Relaxed structures: bilayer MgAl2Te4

The layers stand free in vacuum.

One layer alone (2 Al, 1 Mg and 4 Te atoms), relaxed in r2SCAN+rVV10:
7
Lattice="4.2171 0 0 -2.1085 3.6521 0 0 0 38.88" pbc="T T F"
Te 2.109 1.217 21.23
Al 0 0 22.41
Te 0 0 24.927
Mg 2.109 1.217 26.475
Te 0 2.435 28.024
Al 0 2.435 30.54
Te 2.109 1.217 31.72
